Relaxed structures: F-43m ScPdSb(110) on I-42d CuGaS2(110)

3 cells of ScPdSb(110) on 2 of CuGaS2(110), with [1-1-2] along [1-10]; the film is strained by −3.2% and −4.5% in the plane and +3.2% along its normal. The learned potential PET-MAD placed the film on the substrate, for up to three pairs of terminations. DFT then relaxed up to 6 Å on each side of the interface, with the rest of the substrate held and the rest of the film rigid, and the same atoms of each slab alone.

The interface (24 Cu, 24 Ga, 30 Pd, 48 S, 30 Sb and 30 Sc atoms), relaxed in r2SCAN+rVV10:
186
Lattice="4.3727 6.0972 0 -8.5019 6.0972 0 0 0 57.6" pbc="T T F"
S -3.189 2.337 6.61
S -5.254 8.434 6.61
S -7.486 5.406 6.934
S -1.048 5.406 6.934
Cu -1.369 3.237 7.463
Ga -5.573 6.471 7.455
Ga 0.864 6.471 7.455
Cu -3.434 9.334 7.463
Cu -6.149 8.968 8.631
Cu 0.289 8.968 8.631
S 0.088 2.283 8.842
S -4.242 5.25 8.809
S 2.195 5.25 8.809
Ga -2.126 6.092 8.807
Ga 4.312 6.092 8.807
S -1.976 8.38 8.842
S -3.174 2.287 10.676
Ga -1.013 3.061 10.686
S -7.455 5.346 10.693
S -1.018 5.346 10.693
Cu -5.294 6.093 10.671
Cu 1.143 6.093 10.671
S -5.239 8.384 10.676
Ga -3.078 9.158 10.686
Cu 0 0 12.562
S 0.029 2.285 12.564
Ga -4.251 3.049 12.562
Ga 2.186 3.049 12.562
S -4.22 5.337 12.56
S 2.218 5.337 12.56
Cu -2.065 6.097 12.562
S -2.035 8.382 12.564
S -3.187 2.288 14.439
Cu -1.032 3.049 14.438
S -1.003 5.334 14.436
Ga -5.283 6.097 14.438
Ga 1.154 6.097 14.438
S -5.252 8.385 14.439
Cu -3.097 9.146 14.438
S -3.067 11.431 14.436
Ga 0 0 16.313
S 0.031 2.288 16.312
Cu -4.251 3.049 16.313
Cu 2.186 3.049 16.313
S -4.221 5.334 16.315
S 2.216 5.334 16.315
Ga -2.065 6.097 16.313
S -2.033 8.385 16.312
Ga -1.032 3.049 18.189
S -7.438 5.337 18.191
S -1.001 5.337 18.191
Cu -5.283 6.097 18.189
Cu 1.154 6.097 18.189
S -5.254 8.382 18.187
S 1.183 8.382 18.187
Ga -3.097 9.146 18.189
Cu 0 0 20.065
S 0.029 2.285 20.067
Ga -4.251 3.049 20.065
Ga 2.186 3.049 20.065
S -4.22 5.337 20.063
S 2.218 5.337 20.063
Cu -2.065 6.097 20.065
S -2.035 8.382 20.067
S -3.187 2.288 21.943
Cu -1.032 3.049 21.941
S -1.003 5.334 21.939
Ga -5.283 6.097 21.941
Ga 1.154 6.097 21.941
S -5.252 8.385 21.943
Cu -3.097 9.146 21.941
S -3.067 11.431 21.939
Cu -4.364 3.145 23.697
S 0.045 2.266 23.791
S 2.294 5.26 23.777
Ga -2.074 6.137 23.79
S -2.103 8.424 23.837
S -4.237 5.392 23.876
Ga -8.436 6.084 23.871
Cu -6.294 9.077 23.86
S 1.128 8.34 25.439
Ga -1.102 3.009 25.622
S -0.92 5.319 25.581
Cu 1.253 6.07 25.605
Ga -3.244 9.155 25.703
S -7.375 5.348 25.813
S -5.36 8.333 25.804
Cu -5.113 6.006 25.985
Cu -2.293 6.151 27.141
Ga 0.21 8.595 27.505
S -0.182 2.492 27.59
S 2.297 5.651 27.599
S -2.182 8.328 27.562
Cu -8.341 6.29 27.723
Ga 2.225 3.185 27.79
S -3.897 4.871 27.86
Pd 0.82 6.838 29.137
Sc -2.23 3.325 29.628
Sc -3.738 7.421 29.727
Sc 3.14 5.296 29.981
Sb -6.899 6.283 29.975
Pd -5.924 8.794 30.11
Pd -4.576 4.884 30.173
Sb 0.333 4.383 30.282
Sb -0.741 8.425 30.456
Sc 1.054 2.245 32.342
Sb 2.407 7.401 32.287
Pd -3.918 11.942 32.341
Pd -1.149 3.776 32.435
Sc -6.106 4.39 32.362
Sb -3.252 5.369 32.383
Sc -0.264 6.289 32.379
Pd -2.46 7.887 32.374
Sb -4.639 9.373 32.357
Sc 3.211 5.323 34.648
Sc -2.55 3.298 34.673
Sb 0.267 4.307 34.685
Pd -4.691 4.846 34.671
Sb -6.884 6.356 34.668
Pd 1.077 6.859 34.689
Sc -3.904 7.373 34.651
Sb -1.104 8.387 34.68
Pd -6.056 8.89 34.665
Sc 1.022 2.293 36.973
Pd -1.12 3.817 36.972
Sb -3.301 5.333 36.97
Sc -0.354 6.357 36.973
Sb 2.448 7.365 36.97
Pd -2.497 7.882 36.972
Sb -4.678 9.398 36.97
Sc -1.73 10.422 36.973
Pd -3.873 11.947 36.972
Sc -2.54 3.309 39.281
Sb 0.261 4.317 39.279
Pd -4.683 4.833 39.281
Sc 3.209 5.341 39.281
Sb -6.864 6.349 39.279
Pd 1.066 6.865 39.281
Sc -3.917 7.374 39.281
Sb -1.115 8.382 39.279
Pd -6.059 8.898 39.281
Sc 1.022 2.293 41.59
Pd -1.12 3.817 41.589
Sb -3.301 5.333 41.587
Sc -0.354 6.357 41.59
Sb 2.448 7.365 41.587
Pd -2.497 7.882 41.589
Sb -4.678 9.398 41.587
Sc -1.73 10.422 41.59
Pd -3.873 11.947 41.589
Sc -2.54 3.309 43.899
Sb 0.261 4.317 43.896
Pd -4.683 4.833 43.898
Sc 3.209 5.341 43.899
Sb -6.864 6.349 43.896
Pd 1.066 6.865 43.898
Sc -3.917 7.374 43.899
Sb -1.115 8.382 43.896
Pd -6.059 8.898 43.898
Sc 1.022 2.293 46.207
Pd -1.12 3.817 46.206
Sb -3.301 5.333 46.204
Sc -0.354 6.357 46.207
Sb 2.448 7.365 46.204
Pd -2.497 7.882 46.206
Sb -4.678 9.398 46.204
Sc -1.73 10.422 46.207
Pd -3.873 11.947 46.206
Sc -2.546 3.299 48.533
Sb 0.271 4.319 48.506
Pd -4.679 4.829 48.484
Sc 3.203 5.332 48.533
Sb -6.854 6.352 48.506
Pd 1.07 6.861 48.484
Sc -3.922 7.364 48.533
Sb -1.105 8.384 48.506
Pd -6.055 8.894 48.484
Sc 0.965 2.28 50.712
Pd -1.212 3.793 50.71
Sc -0.412 6.344 50.712
Pd -2.589 7.858 50.71
Sc -1.788 10.409 50.712
Pd -3.965 11.922 50.71
Sb -3.42 5.306 51
Sb 2.329 7.338 51
Sb -4.796 9.371 51

The strained slab of F-43m ScPdSb(110) alone (30 Pd, 30 Sb and 30 Sc atoms), relaxed in r2SCAN+rVV10:
90
Lattice="4.3727 6.0972 0 -8.5019 6.0972 0 0 0 34.56" pbc="T T F"
Sb 0.234 4.277 6.717
Sb -6.891 6.309 6.717
Sb -1.142 8.342 6.717
Sc -2.513 3.283 7.009
Pd -4.665 4.807 7.041
Sc 3.236 5.315 7.009
Pd 1.085 6.84 7.041
Sc -3.889 7.348 7.009
Pd -6.041 8.872 7.041
Sc 1.129 2.275 9.177
Pd -1.029 3.8 9.227
Sc -5.997 4.307 9.177
Sb -3.18 5.329 9.208
Sc -0.248 6.34 9.177
Sb 2.569 7.361 9.208
Pd -2.406 7.865 9.227
Sb -4.556 9.394 9.208
Pd -3.782 11.93 9.227
Sc -2.43 3.298 11.512
Sb 0.373 4.309 11.505
Pd -4.571 4.824 11.505
Sc 3.319 5.33 11.512
Sb -6.752 6.341 11.505
Pd 1.178 6.857 11.505
Sc -3.806 7.362 11.512
Sb -1.003 8.373 11.505
Pd -5.947 8.889 11.505
Sc 1.135 2.286 13.808
Pd -1.007 3.81 13.807
Sc -5.99 4.319 13.808
Sb -3.188 5.326 13.805
Pd -8.133 5.843 13.807
Sc -0.241 6.351 13.808
Sb 2.561 7.359 13.805
Pd -2.384 7.875 13.807
Sb -4.565 9.391 13.805
Sc -2.427 3.302 16.117
Sb 0.374 4.31 16.114
Pd -4.57 4.827 16.116
Sc 3.322 5.335 16.117
Sb -6.751 6.343 16.114
Pd 1.179 6.859 16.116
Sc -3.804 7.367 16.117
Sb -1.002 8.375 16.114
Pd -5.947 8.891 16.116
Sc 1.135 2.286 18.425
Pd -1.007 3.81 18.425
Sc -5.99 4.319 18.425
Sb -3.188 5.326 18.423
Pd -8.133 5.843 18.425
Sc -0.241 6.351 18.425
Sb 2.561 7.359 18.423
Pd -2.384 7.875 18.425
Sb -4.565 9.391 18.423
Sc -2.427 3.302 20.734
Sb 0.374 4.31 20.731
Pd -4.57 4.827 20.733
Sc 3.322 5.335 20.734
Sb -6.751 6.343 20.731
Pd 1.179 6.859 20.733
Sc -3.804 7.367 20.734
Sb -1.002 8.375 20.731
Pd -5.947 8.891 20.733
Sc 1.135 2.286 23.043
Pd -1.007 3.81 23.042
Sc -5.99 4.319 23.043
Sb -3.188 5.326 23.04
Pd -8.133 5.843 23.042
Sc -0.241 6.351 23.043
Sb 2.561 7.359 23.04
Pd -2.384 7.875 23.042
Sb -4.565 9.391 23.04
Sb 0.384 4.313 25.342
Pd -4.566 4.822 25.32
Sb -6.742 6.345 25.342
Pd 1.183 6.855 25.32
Sb -0.993 8.377 25.342
Pd -5.942 8.887 25.32
Sc -2.433 3.292 25.368
Sc 3.316 5.325 25.368
Sc -3.809 7.357 25.368
Sc 1.077 2.273 27.547
Pd -1.099 3.786 27.545
Sc -0.299 6.338 27.547
Pd -2.476 7.851 27.545
Sc -1.675 10.403 27.547
Pd -3.852 11.916 27.545
Sb -3.307 5.299 27.835
Sb 2.442 7.332 27.835
Sb -4.683 9.364 27.835
